Relaxed structures from a DFT study of interstitial H in amorphous In-Ga oxide (In:Ga = 1:2)

They can include metastable forms and reference structures, such as a clean host or a free molecule. Learned potentials proposed many of the starting structures, and made any amorphous part.

A periodic cell (Ga48HIn24O108, charge +1), relaxed in r2SCAN:
181
Lattice="12.9683 0 0 0 12.9683 0 0 0 12.9683" pbc="T T T"
O 6.513 12.549 0.03
O 11.009 10.2 0.089
O 6.88 4.792 0.184
In 8.648 5.944 0.223
In 10.385 3.052 0.548
O 10.313 7.159 0.51
O 3.487 11.227 0.568
Ga 4.426 2.495 0.745
In 3.75 5.863 0.704
Ga 4.783 12.511 0.652
O 12.17 4.908 0.779
Ga 1.343 11.689 0.787
Ga 7.994 0.4 0.923
O 5.318 8.945 0.949
O 9.242 11.999 0.909
Ga 0.901 4.199 1.1
O 1.085 9.881 1.077
O 12.459 12.238 1.158
Ga 7.25 9.102 1.31
O 6.08 2.207 1.607
Ga 7.083 3.768 1.631
Ga 11.716 6.562 1.551
O 1.68 0.291 1.676
O 8.98 4.144 1.71
O 7.654 7.222 1.724
Ga 11.054 11.134 1.713
O 10.958 1.565 1.823
Ga 12.756 0.933 1.916
O 3.044 7.545 1.858
O 0.52 2.706 2.099
O 2.09 5.121 2.141
O 3.331 2.517 2.224
O 4.911 5.256 2.311
Ga 4.358 8.622 2.513
O 8.787 9.384 2.465
O 6.558 10.751 2.477
O 4.614 12.958 2.469
O 0.06 7.294 2.577
O 7.981 0.546 2.814
Ga 2.943 0.836 2.849
Ga 0.458 9.307 2.8
O 11.643 9.704 2.891
O 10.435 6.289 3.004
Ga 1.798 6.805 3.121
Ga 8.951 7.664 3.115
In 8.397 11.331 3.243
O 6.994 4.219 3.425
O 10.444 11.915 3.357
Ga 5.205 11.448 3.483
In 10.087 1.044 3.64
In 3.561 4.16 3.581
Ga 6.157 5.992 3.557
In 6.141 1.412 3.681
O 5.511 7.807 3.709
O 3.991 10.101 3.661
O 1.132 10.989 3.655
In 9.052 4.604 3.788
O 12.627 0.995 3.9
Ga 0.346 2.736 3.97
O 1.684 8.497 3.985
O 7.962 6.481 4.292
O 9.986 2.936 4.445
O 2.565 0.458 4.596
O 12.433 4.181 4.583
O 2.453 5.734 4.61
O 4.468 2.491 4.696
Ga 11.238 6.62 4.669
Ga 2.315 10.049 4.79
O 5.82 12.55 4.791
O 10.005 8.04 4.907
In 10.936 10.085 4.853
O 1.865 3.132 5.037
O 5.064 5.324 4.984
In 0.669 12.506 5.042
O 8.901 10.618 5.161
O 7.145 2.272 5.284
O 12.892 6.588 5.315
O 9.522 0.449 5.607
Ga 0.891 4.943 5.621
In 5.278 8.622 5.59
O 10.13 5.502 5.735
Ga 3.056 1.769 5.878
In 5.742 3.636 5.986
Ga 8.747 6.864 6.085
O 3.325 9.167 6.079
O 12.457 9.218 6.087
In 10.961 3.551 6.223
Ga 3.612 5.968 6.207
O 11.895 11.759 6.231
O 1.567 11.107 6.346
O 7.418 8.22 6.397
Ga 8.271 1.504 6.466
Ga 7.869 10.006 6.482
O 6.061 10.361 6.499
O 11.945 1.714 6.736
Ga 0.452 7.718 6.678
Ga 10.873 0.214 6.813
In 5.436 12.291 6.884
O 3.823 4.281 7.041
O 1.842 6.304 6.971
O 4.786 7.161 6.998
O 7.663 5.716 7.141
O 1.699 1.109 7.201
O 4.361 1.095 7.165
O 0.053 4.096 7.207
O 9.208 2.842 7.307
Ga 0.009 10.54 7.397
O 7.315 0.302 7.529
Ga 2.923 9.737 7.762
Ga 0.396 2.297 7.907
O 6.152 3.243 7.982
O 9.602 7.708 7.997
O 8.733 10.503 8.036
O 3.666 11.428 7.987
O 12.478 6.877 8.149
In 6.559 7.221 8.139
O 1.224 8.969 8.074
In 8.027 4.143 8.437
Ga 2.347 12.7 8.367
O 10.006 12.912 8.428
Ga 4.585 4.518 8.7
In 1.1 5.322 8.71
Ga 8.212 12.167 8.741
Ga 10.756 6.542 8.805
Ga 9.971 9.362 8.784
O 11.764 9.74 8.757
O 0.776 11.726 8.896
O 10.003 4.908 8.981
In 5.127 1.576 9.083
O 3.949 8.967 9.158
O 6.207 11.679 9.162
O 5.806 5.749 9.334
O 12.466 1.488 9.437
O 1.385 3.285 9.357
Ga 12.966 8.345 9.524
O 3.086 5.419 9.567
O 6.716 8.758 9.602
Ga 5.367 10.079 9.576
O 3.252 0.511 9.828
Ga 10.844 0.7 9.883
O 4.541 3.268 10.068
O 9.725 2.13 10.334
O 1.158 7.008 10.275
O 11.457 7.194 10.444
In 3.317 7.339 10.4
O 7.616 3.815 10.473
Ga 10.34 3.927 10.493
O 12.208 4.225 10.55
O 6.51 1.09 10.581
O 9.535 9.285 10.613
Ga 0.056 11.467 10.618
O 8.339 12.144 10.634
Ga 0.159 2.586 10.785
O 11.342 12.227 10.942
O 0.158 9.615 11.035
Ga 7.96 2.147 11.134
In 2.84 3.795 11.079
Ga 7.806 8.535 11.104
Ga 6.494 12.229 11.093
In 6.192 5.27 11.308
O 5.238 10.709 11.342
O 7.835 6.759 11.396
Ga 2.563 0.577 11.532
In 12.811 5.849 11.707
O 1.66 2.152 11.793
O 4.559 6.542 11.875
O 2.877 8.793 11.937
O 1.359 12.141 11.866
In 9.523 11.14 11.988
O 9.906 4.512 12.133
In 11.026 8.457 12.059
O 11.899 2.051 12.219
H 11.857 1.09 12.354
O 1.588 4.878 12.431
Ga 1.139 8.889 12.504
O 7.813 9.634 12.573
O 4.005 0.951 12.7
O 4.184 3.964 12.726
Ga 4.249 9.796 12.65
O 8.497 1.851 12.879
O 12.878 7.57 12.862

A periodic cell (Ga48HIn24O108, charge +1), relaxed in HSE06:
181
Lattice="12.9683 0 0 0 12.9683 0 0 0 12.9683" pbc="T T T"
O 6.494 12.556 0.014
O 11.005 10.201 0.081
O 6.866 4.817 0.188
In 8.661 5.935 0.242
In 10.301 2.996 0.532
O 10.33 7.149 0.497
O 3.495 11.228 0.546
Ga 4.769 12.518 0.642
In 3.796 5.849 0.729
Ga 4.399 2.492 0.767
O 12.191 4.949 0.771
Ga 1.312 11.705 0.777
Ga 7.98 0.373 0.913
O 9.248 12.004 0.874
O 5.343 8.956 0.963
Ga 0.897 4.218 1.102
O 1.083 9.898 1.058
O 12.442 12.26 1.154
Ga 7.282 9.097 1.298
O 6.053 2.236 1.638
Ga 11.723 6.568 1.555
O 1.664 0.29 1.681
Ga 7.02 3.819 1.658
O 8.945 4.138 1.709
O 7.69 7.233 1.713
Ga 11.046 11.145 1.703
O 10.944 1.583 1.836
Ga 12.741 0.953 1.913
O 3.094 7.521 1.879
O 0.51 2.721 2.097
O 2.106 5.124 2.135
O 3.315 2.503 2.248
O 4.934 5.218 2.338
O 0.085 7.313 2.547
Ga 4.396 8.61 2.526
O 8.79 9.381 2.481
O 6.575 10.754 2.497
O 4.6 12.948 2.461
O 7.963 0.531 2.801
Ga 0.472 9.307 2.782
Ga 2.932 0.819 2.854
O 11.665 9.741 2.902
O 10.442 6.293 3.006
Ga 1.813 6.805 3.116
Ga 8.949 7.658 3.123
In 8.4 11.316 3.261
O 10.418 11.927 3.334
O 7.007 4.225 3.457
Ga 5.208 11.45 3.477
In 10.055 1.044 3.626
In 3.546 4.144 3.591
Ga 6.148 5.965 3.624
O 1.169 10.975 3.624
In 6.133 1.405 3.683
O 5.514 7.779 3.741
O 4.017 10.086 3.663
In 9.056 4.603 3.773
O 12.633 0.993 3.891
Ga 0.349 2.732 3.966
O 1.691 8.493 3.978
O 7.968 6.478 4.3
O 9.967 2.933 4.432
O 2.534 0.454 4.598
O 12.426 4.163 4.594
O 2.449 5.72 4.611
O 4.444 2.473 4.702
Ga 11.227 6.601 4.681
Ga 2.329 10.037 4.782
O 5.781 12.563 4.788
O 10.007 8.025 4.91
In 10.939 10.059 4.852
O 1.86 3.128 5.032
O 5.051 5.278 5.014
In 0.652 12.467 4.984
O 8.927 10.607 5.167
O 7.112 2.25 5.298
O 12.885 6.583 5.312
O 9.53 0.465 5.601
Ga 0.883 4.938 5.62
In 5.286 8.636 5.597
O 10.122 5.484 5.73
Ga 3.033 1.749 5.88
In 5.69 3.576 6.018
Ga 8.75 6.86 6.094
O 3.346 9.187 6.082
O 12.449 9.212 6.086
In 10.952 3.531 6.199
Ga 3.611 5.958 6.214
O 11.897 11.761 6.21
O 1.55 11.102 6.306
O 7.425 8.22 6.411
Ga 8.266 1.497 6.463
Ga 7.886 10 6.485
O 6.087 10.376 6.455
Ga 0.442 7.713 6.677
Ga 10.883 0.216 6.799
O 11.94 1.727 6.752
In 5.439 12.288 6.883
O 1.843 6.314 6.963
O 4.796 7.162 6.976
O 3.816 4.29 7.074
O 1.72 1.148 7.239
O 4.377 1.096 7.167
O 0.067 4.106 7.204
O 7.689 5.737 7.183
O 9.195 2.848 7.292
Ga 0.019 10.542 7.379
O 7.325 0.274 7.514
Ga 2.933 9.736 7.767
Ga 0.394 2.322 7.917
O 6.147 3.251 8
O 9.642 7.712 7.99
O 8.75 10.497 8.035
O 3.648 11.439 7.954
In 6.547 7.212 8.132
O 1.231 8.976 8.058
O 12.492 6.873 8.155
In 8.033 4.138 8.434
Ga 2.347 12.71 8.369
O 10.01 12.924 8.415
Ga 4.582 4.523 8.728
In 1.124 5.341 8.7
O 11.781 9.744 8.745
Ga 8.222 12.158 8.732
Ga 10.771 6.541 8.816
Ga 9.993 9.358 8.781
O 0.778 11.739 8.879
O 9.992 4.921 9.011
In 5.101 1.581 9.091
O 3.957 8.966 9.165
O 6.208 11.648 9.155
O 5.796 5.763 9.346
O 12.458 1.519 9.443
O 1.356 3.33 9.377
Ga 0.01 8.356 9.519
O 3.089 5.432 9.585
O 6.729 8.729 9.606
Ga 5.39 10.05 9.594
O 3.257 0.494 9.836
Ga 10.843 0.715 9.867
O 4.503 3.255 10.066
O 9.716 2.134 10.335
O 1.171 7.021 10.267
O 11.474 7.216 10.442
In 3.323 7.338 10.423
O 6.512 1.074 10.547
O 7.598 3.815 10.461
Ga 10.33 3.933 10.511
O 12.183 4.243 10.592
O 9.553 9.285 10.609
Ga 0.06 11.479 10.598
O 8.338 12.125 10.621
Ga 0.139 2.613 10.799
O 11.345 12.236 10.916
O 0.188 9.637 11.012
Ga 7.943 2.146 11.116
In 2.83 3.806 11.091
Ga 7.834 8.536 11.099
Ga 6.497 12.219 11.077
In 6.235 5.322 11.307
O 5.263 10.688 11.347
O 7.865 6.767 11.418
Ga 2.554 0.587 11.53
In 12.832 5.868 11.709
O 1.65 2.157 11.772
O 4.563 6.529 11.889
O 2.895 8.788 11.95
O 1.348 12.158 11.861
In 9.542 11.147 11.968
In 11.032 8.456 12.065
O 11.879 2.047 12.225
O 9.866 4.477 12.154
H 11.849 1.087 12.339
O 1.572 4.868 12.422
Ga 1.149 8.912 12.483
O 7.833 9.629 12.566
O 3.987 0.96 12.71
Ga 4.266 9.794 12.661
O 4.147 3.956 12.754
O 12.889 7.599 12.833
O 8.47 1.82 12.858

A periodic cell (Ga48HIn24O108, net moment 1 μB), relaxed in r2SCAN:
181
Lattice="12.9683 0 0 0 12.9683 0 0 0 12.9683" pbc="T T T"
O 11.024 10.183 0.13
O 6.545 12.516 0.071
O 6.886 4.812 0.231
In 8.66 5.959 0.262
In 10.348 3.016 0.489
O 10.322 7.19 0.541
O 3.539 11.201 0.595
Ga 4.444 2.486 0.726
In 3.739 5.844 0.719
Ga 4.809 12.502 0.677
O 12.194 4.959 0.8
Ga 1.299 11.691 0.813
O 9.283 12.005 0.923
Ga 8.02 0.391 0.962
O 5.345 8.903 0.969
Ga 0.884 4.193 1.132
O 1.091 9.881 1.077
Ga 12.633 1.159 1.21
O 12.458 12.269 1.172
Ga 7.272 9.111 1.345
O 1.72 0.37 1.45
O 6.082 2.2 1.618
Ga 7.119 3.735 1.637
Ga 11.722 6.582 1.576
O 9.001 4.138 1.719
Ga 11.059 11.164 1.735
O 7.677 7.231 1.754
O 10.893 1.593 1.855
O 3.043 7.536 1.881
O 0.507 2.667 2.099
O 3.331 2.53 2.191
O 2.072 5.117 2.175
O 4.885 5.263 2.347
Ga 4.381 8.587 2.53
O 8.785 9.393 2.526
O 6.556 10.742 2.489
O 4.578 12.965 2.484
O 0.073 7.315 2.591
O 7.958 0.515 2.841
Ga 2.857 0.85 2.767
Ga 0.471 9.301 2.804
O 11.666 9.724 2.914
O 10.447 6.285 3.033
Ga 1.8 6.802 3.154
Ga 8.958 7.662 3.151
In 8.382 11.354 3.295
O 7.004 4.207 3.427
O 10.438 11.886 3.398
Ga 5.179 11.439 3.465
In 3.539 4.138 3.589
Ga 6.158 5.956 3.59
O 1.192 10.994 3.586
In 10.272 1.025 3.723
In 6.118 1.379 3.675
O 5.523 7.779 3.741
O 4.003 10.068 3.671
In 9.068 4.582 3.799
Ga 0.284 2.66 3.951
O 1.681 8.495 4.024
O 12.457 1.037 4.199
O 7.979 6.459 4.32
O 2.482 0.485 4.526
O 9.927 2.914 4.535
O 12.403 4.139 4.586
O 2.456 5.721 4.639
O 4.434 2.462 4.696
Ga 11.251 6.603 4.7
Ga 2.331 10.056 4.793
O 5.801 12.509 4.795
O 10.021 8.032 4.932
In 10.925 10.079 4.871
O 1.841 3.124 4.994
O 5.07 5.292 5.017
In 0.61 12.469 4.961
O 8.89 10.615 5.201
O 7.1 2.225 5.297
O 12.917 6.551 5.322
Ga 0.887 4.879 5.594
In 5.299 8.62 5.612
O 9.578 0.443 5.66
O 10.155 5.503 5.786
Ga 3 1.744 5.855
In 5.694 3.573 6.008
Ga 8.763 6.857 6.11
O 3.348 9.178 6.091
O 12.478 9.204 6.079
Ga 3.622 5.966 6.229
In 10.968 3.542 6.269
O 1.554 11.125 6.285
O 11.876 11.74 6.283
Ga 8.284 1.494 6.439
O 7.438 8.22 6.42
Ga 7.873 10.01 6.535
O 6.061 10.34 6.575
Ga 0.489 7.71 6.664
Ga 10.903 0.218 6.896
In 5.434 12.285 6.886
O 11.883 1.772 7.013
O 1.891 6.374 7.002
O 4.812 7.155 7.019
O 3.807 4.282 7.071
O 1.702 1.147 7.247
O 4.356 1.09 7.155
O 0.121 4.106 7.216
O 7.683 5.725 7.171
O 9.161 2.846 7.327
Ga 0.027 10.534 7.39
O 7.347 0.235 7.481
Ga 2.953 9.721 7.783
O 6.133 3.224 8.002
O 9.618 7.703 8.022
O 3.65 11.431 7.973
Ga 0.423 2.321 8.052
O 12.502 6.881 8.148
O 1.244 8.989 8.078
O 8.755 10.505 8.079
In 6.575 7.218 8.164
Ga 2.34 12.706 8.369
In 7.999 4.154 8.468
O 10.024 12.934 8.513
Ga 4.615 4.505 8.716
In 1.159 5.337 8.702
Ga 10.783 6.532 8.806
Ga 9.993 9.354 8.812
O 11.784 9.717 8.757
Ga 8.235 12.177 8.773
O 0.781 11.716 8.883
O 10.028 4.891 8.98
In 5.09 1.546 9.11
H 8.196 1.706 9.052
O 3.984 8.967 9.175
O 6.214 11.69 9.189
O 1.388 3.331 9.427
O 5.886 5.697 9.35
Ga 0.017 8.332 9.52
O 12.57 1.435 9.631
O 3.142 5.436 9.58
O 6.747 8.751 9.624
Ga 5.407 10.075 9.591
O 3.255 0.483 9.843
Ga 10.919 0.668 9.974
O 4.552 3.257 10.082
O 1.183 6.998 10.28
In 3.335 7.345 10.425
O 9.874 2.117 10.542
O 7.673 3.799 10.514
Ga 10.352 3.962 10.523
O 11.477 7.178 10.454
O 6.456 1.079 10.645
O 12.215 4.188 10.621
O 9.553 9.274 10.639
Ga 0.083 11.447 10.615
O 8.343 12.154 10.672
O 11.341 12.114 10.928
Ga 0.137 2.551 11.023
O 0.183 9.595 11.03
Ga 7.982 2.093 11.113
In 2.85 3.799 11.082
Ga 7.827 8.528 11.138
Ga 6.501 12.216 11.136
In 6.198 5.247 11.35
O 7.838 6.754 11.427
O 5.273 10.679 11.363
Ga 2.593 0.541 11.569
In 12.834 5.836 11.73
O 1.761 2.143 11.831
O 4.575 6.545 11.899
O 1.382 12.101 11.861
O 2.901 8.793 11.953
In 9.558 11.136 12.006
In 11.059 8.456 12.071
O 9.915 4.565 12.155
O 1.62 4.876 12.468
Ga 1.16 8.893 12.506
O 12.148 2.1 12.588
O 7.835 9.63 12.603
O 4.08 0.932 12.677
O 4.234 3.971 12.715
Ga 4.285 9.778 12.678
O 8.454 1.852 12.894
O 12.906 7.572 12.864

A periodic cell (Ga48HIn24O108, net moment 1 μB), relaxed in HSE06:
181
Lattice="12.9683 0 0 0 12.9683 0 0 0 12.9683" pbc="T T T"
O 11.022 10.182 0.121
O 6.531 12.525 0.051
O 6.87 4.834 0.235
In 8.668 5.954 0.281
In 10.289 2.983 0.488
O 10.339 7.176 0.528
O 3.555 11.201 0.57
In 3.777 5.832 0.743
Ga 4.8 12.511 0.663
Ga 4.42 2.487 0.751
O 12.209 4.988 0.794
Ga 1.269 11.706 0.8
O 9.293 12.013 0.886
Ga 8.008 0.365 0.955
O 5.365 8.91 0.981
Ga 0.881 4.21 1.133
O 1.09 9.896 1.062
Ga 12.606 1.176 1.194
O 12.442 12.287 1.166
Ga 7.299 9.109 1.34
O 1.715 0.36 1.462
O 6.058 2.228 1.647
Ga 11.727 6.585 1.581
Ga 7.073 3.775 1.658
O 8.971 4.138 1.721
O 7.71 7.242 1.749
Ga 11.05 11.172 1.725
O 10.881 1.608 1.864
O 3.084 7.512 1.904
O 0.492 2.672 2.081
O 3.318 2.513 2.219
O 2.078 5.116 2.178
O 4.892 5.232 2.377
Ga 4.412 8.577 2.54
O 8.793 9.39 2.543
O 6.572 10.732 2.513
O 4.575 12.954 2.474
O 0.091 7.328 2.57
O 7.929 0.485 2.827
Ga 2.856 0.827 2.772
Ga 0.484 9.303 2.792
O 11.687 9.756 2.925
O 10.454 6.289 3.037
Ga 1.811 6.8 3.153
Ga 8.957 7.657 3.164
In 8.384 11.341 3.313
O 7.012 4.219 3.45
O 10.416 11.894 3.376
Ga 5.183 11.437 3.459
In 3.523 4.122 3.601
Ga 6.142 5.933 3.648
O 1.215 10.981 3.57
In 10.276 1.019 3.721
In 6.113 1.368 3.679
O 4.02 10.057 3.667
In 9.066 4.584 3.787
O 5.524 7.757 3.769
Ga 0.28 2.641 3.932
O 1.684 8.49 4.02
O 12.454 1.023 4.196
O 7.984 6.456 4.332
O 2.46 0.474 4.526
O 9.907 2.909 4.512
O 12.389 4.109 4.581
O 4.41 2.447 4.71
O 2.44 5.7 4.652
Ga 11.244 6.586 4.713
Ga 2.342 10.045 4.788
O 5.76 12.52 4.794
O 10.025 8.017 4.938
In 10.932 10.056 4.869
In 0.599 12.438 4.922
O 1.827 3.107 4.972
O 5.053 5.252 5.045
O 8.919 10.605 5.206
O 7.069 2.21 5.308
O 12.911 6.532 5.327
Ga 0.873 4.852 5.569
In 5.309 8.632 5.617
O 9.589 0.459 5.656
O 10.149 5.483 5.779
Ga 2.982 1.721 5.854
In 5.645 3.526 6.038
Ga 8.768 6.851 6.121
O 3.371 9.201 6.093
O 12.474 9.195 6.079
In 10.954 3.518 6.234
Ga 3.617 5.965 6.242
O 1.54 11.119 6.255
O 11.881 11.742 6.271
Ga 8.277 1.486 6.432
O 7.45 8.218 6.436
Ga 7.894 10.001 6.536
O 6.091 10.354 6.526
Ga 0.486 7.703 6.666
Ga 10.917 0.224 6.887
In 5.438 12.279 6.887
O 11.886 1.788 7.008
O 1.916 6.431 7.017
O 4.831 7.157 6.994
O 3.793 4.297 7.105
O 4.371 1.086 7.165
O 0.158 4.118 7.202
O 7.711 5.741 7.216
O 1.722 1.177 7.276
O 9.152 2.849 7.307
Ga 0.035 10.535 7.377
O 7.356 0.214 7.47
Ga 2.961 9.719 7.787
O 3.637 11.439 7.949
O 6.125 3.243 8.017
O 9.657 7.704 8.018
Ga 0.424 2.348 8.055
O 1.247 9.01 8.071
O 8.771 10.498 8.077
O 12.517 6.878 8.157
In 6.567 7.209 8.16
Ga 2.344 12.713 8.375
In 8.009 4.143 8.465
O 10.029 12.943 8.499
Ga 4.611 4.509 8.744
In 1.193 5.359 8.68
Ga 10.8 6.529 8.82
Ga 10.012 9.349 8.811
O 11.797 9.722 8.75
Ga 8.244 12.168 8.762
O 0.781 11.736 8.872
H 8.231 1.734 8.975
O 10.02 4.903 9.011
In 5.074 1.549 9.117
O 3.991 8.962 9.18
O 6.217 11.66 9.179
O 1.353 3.375 9.442
O 5.858 5.724 9.367
Ga 0.031 8.344 9.516
O 12.545 1.476 9.626
O 3.141 5.443 9.607
O 6.759 8.726 9.628
Ga 5.425 10.048 9.605
O 3.259 0.469 9.853
Ga 10.908 0.685 9.963
O 4.509 3.239 10.077
O 1.197 7.014 10.273
In 3.343 7.343 10.445
O 9.842 2.123 10.524
O 7.637 3.801 10.5
Ga 10.345 3.965 10.543
O 11.495 7.196 10.455
O 6.477 1.061 10.601
O 9.571 9.271 10.638
Ga 0.085 11.459 10.599
O 12.191 4.208 10.666
O 8.345 12.127 10.656
O 11.344 12.129 10.908
Ga 0.113 2.573 11.029
O 0.209 9.616 11.013
Ga 7.959 2.109 11.115
In 2.836 3.805 11.094
Ga 7.85 8.533 11.136
Ga 6.511 12.205 11.118
In 6.237 5.307 11.35
O 5.301 10.659 11.365
O 7.862 6.766 11.451
Ga 2.584 0.552 11.57
In 12.862 5.858 11.726
O 1.739 2.146 11.811
O 4.577 6.537 11.917
O 1.369 12.117 11.857
O 2.919 8.789 11.964
In 9.579 11.142 11.987
In 11.066 8.452 12.078
O 9.863 4.526 12.173
O 1.606 4.869 12.465
Ga 1.172 8.915 12.488
O 12.107 2.098 12.58
O 7.855 9.627 12.602
O 4.062 0.946 12.687
O 4.192 3.963 12.742
Ga 4.305 9.775 12.684
O 12.919 7.596 12.841
O 8.432 1.83 12.886

A periodic cell (Ga48HIn24O108, charge -1), relaxed in r2SCAN:
181
Lattice="12.9683 0 0 0 12.9683 0 0 0 12.9683" pbc="T T T"
O 11.026 10.198 0.118
O 6.501 12.428 0.116
O 6.873 4.84 0.234
In 8.674 5.938 0.244
In 10.222 2.855 0.315
O 10.309 7.205 0.566
O 3.516 11.17 0.604
Ga 4.439 2.47 0.72
In 3.742 5.845 0.702
Ga 4.769 12.481 0.698
O 12.255 5.013 0.766
Ga 1.275 11.705 0.824
Ga 7.966 0.356 0.932
O 9.251 11.974 0.946
O 5.344 8.891 0.98
Ga 0.9 4.205 1.132
O 1.076 9.893 1.074
Ga 12.623 1.185 1.221
O 12.442 12.287 1.181
Ga 7.269 9.076 1.361
O 1.703 0.377 1.474
O 6.082 2.183 1.604
Ga 7.099 3.729 1.612
Ga 11.727 6.585 1.57
O 8.987 4.038 1.657
Ga 11.048 11.173 1.73
O 10.86 1.584 1.81
O 7.681 7.195 1.773
O 3.042 7.535 1.883
O 0.503 2.686 2.106
O 3.339 2.535 2.198
O 2.072 5.116 2.203
O 4.88 5.275 2.342
Ga 4.376 8.585 2.54
O 8.784 9.375 2.528
O 6.547 10.701 2.545
O 4.563 12.954 2.501
O 0.067 7.324 2.596
O 7.939 0.504 2.819
Ga 2.855 0.858 2.775
Ga 0.466 9.306 2.8
O 11.661 9.732 2.908
O 10.453 6.245 3.027
Ga 1.798 6.804 3.157
Ga 8.97 7.648 3.156
In 8.382 11.344 3.29
O 7.012 4.221 3.394
O 10.433 11.889 3.399
Ga 5.174 11.437 3.493
In 3.55 4.145 3.594
Ga 6.17 5.96 3.577
O 1.193 10.996 3.574
In 10.271 1.037 3.694
In 6.119 1.368 3.678
In 9.08 4.563 3.728
O 5.526 7.779 3.748
O 3.991 10.066 3.674
Ga 0.291 2.677 3.958
O 1.677 8.499 4.021
O 12.461 1.049 4.174
O 7.994 6.444 4.327
O 2.478 0.492 4.531
O 9.958 2.934 4.508
O 12.416 4.157 4.598
O 2.473 5.734 4.648
O 4.443 2.461 4.699
Ga 11.264 6.583 4.695
Ga 2.329 10.055 4.793
O 5.771 12.52 4.817
O 10.037 8.022 4.902
In 10.916 10.08 4.867
In 0.607 12.472 4.944
O 1.852 3.132 4.997
O 5.088 5.286 5.01
O 8.886 10.611 5.21
O 7.128 2.247 5.268
O 12.934 6.564 5.314
O 9.616 0.478 5.644
Ga 0.903 4.893 5.605
In 5.318 8.624 5.62
O 10.18 5.522 5.812
Ga 3.012 1.744 5.862
In 5.708 3.567 6.011
Ga 8.769 6.856 6.103
O 3.351 9.169 6.089
O 12.461 9.208 6.081
Ga 3.634 5.977 6.228
In 10.958 3.554 6.271
O 1.541 11.116 6.267
O 11.885 11.755 6.265
Ga 8.292 1.495 6.43
O 7.465 8.244 6.43
Ga 7.875 10.058 6.581
O 6.051 10.339 6.587
Ga 0.488 7.721 6.666
Ga 10.932 0.244 6.886
In 5.437 12.29 6.927
O 11.907 1.802 7.012
O 1.9 6.392 7.006
O 4.839 7.15 7.017
O 3.816 4.289 7.06
O 4.357 1.107 7.173
O 1.701 1.151 7.232
O 0.141 4.126 7.223
O 7.71 5.723 7.182
O 9.172 2.845 7.317
O 7.385 0.164 7.37
Ga 0.011 10.543 7.386
Ga 2.943 9.729 7.774
Ga 0.454 2.345 8.049
O 6.141 3.209 8.001
O 9.611 7.747 8.034
O 3.606 11.446 7.96
O 12.502 6.9 8.146
O 1.234 9.003 8.071
O 8.741 10.586 8.12
In 6.609 7.218 8.167
Ga 2.303 12.713 8.372
In 8.014 4.13 8.475
O 10.117 12.935 8.521
Ga 4.632 4.514 8.698
In 1.161 5.356 8.71
Ga 10.778 6.571 8.803
Ga 9.969 9.409 8.823
O 11.771 9.735 8.759
Ga 8.274 12.342 8.816
O 0.751 11.723 8.874
O 10.049 4.917 8.97
In 5.04 1.528 9.157
O 3.981 8.977 9.161
O 6.124 11.744 9.158
O 5.91 5.693 9.34
H 8.188 1.228 9.424
O 1.438 3.351 9.412
Ga 0.011 8.35 9.521
O 12.661 1.431 9.63
O 3.158 5.462 9.556
O 6.748 8.76 9.619
Ga 5.41 10.088 9.561
O 3.181 0.505 9.85
Ga 10.979 0.722 9.976
O 4.571 3.295 10.083
O 1.195 7.022 10.276
In 3.358 7.354 10.419
O 7.693 3.729 10.503
Ga 10.409 4.014 10.517
O 11.488 7.197 10.455
O 10.07 2.187 10.65
O 12.287 4.241 10.6
Ga 0.059 11.467 10.615
O 9.547 9.267 10.651
O 8.242 12.034 10.704
O 6.192 1.051 10.815
Ga 7.967 1.923 10.884
O 11.328 12.146 10.941
Ga 0.152 2.579 11.024
O 0.197 9.62 11.017
In 2.869 3.835 11.077
Ga 7.819 8.51 11.137
Ga 6.415 12.205 11.148
In 6.211 5.17 11.325
O 7.849 6.731 11.405
O 5.255 10.641 11.351
Ga 2.555 0.566 11.584
In 12.878 5.869 11.744
O 1.773 2.197 11.851
O 4.594 6.519 11.878
O 1.353 12.123 11.873
O 2.904 8.773 11.965
In 9.528 11.129 12.017
In 11.038 8.455 12.077
O 9.973 4.596 12.159
O 1.691 4.934 12.492
Ga 1.159 8.919 12.495
O 12.181 2.12 12.595
O 7.837 9.578 12.625
O 4.013 0.909 12.73
O 8.418 1.711 12.734
O 4.26 3.959 12.715
Ga 4.286 9.762 12.684
O 12.898 7.613 12.863
